Relaxed crystal structures

Mn3Cu5 (Cmmm), relaxed in r2SCAN:
{"group": "Cmmm", "cell": {"a": 7.499, "b": 7.408, "c": 3.625}, "sites": [["Mn", "2a", 0, 0, 0], ["Mn", "4j", 0, 0.2526, 0.5], ["Cu", "2b", 0.5, 0, 0], ["Cu", "4e", 0.25, 0.25, 0], ["Cu", "4h", 0.2531, 0, 0.5]]}

Mn2Ga3 (P4132), relaxed in r2SCAN:
{"group": "P4_132", "cell": {"a": 6.762}, "sites": [["Mn", "8c", 0.0181, 0.0181, 0.0181], ["Ga", "12d", 0.125, 0.1646, 0.4146]]}

Mn2Ga3 (P4132), no spin, relaxed in r2SCAN:
{"group": "P4_132", "cell": {"a": 6.346}, "sites": [["Mn", "8c", 0.0642, 0.0642, 0.0642], ["Ga", "12d", 0.125, 0.2008, 0.4508]]}
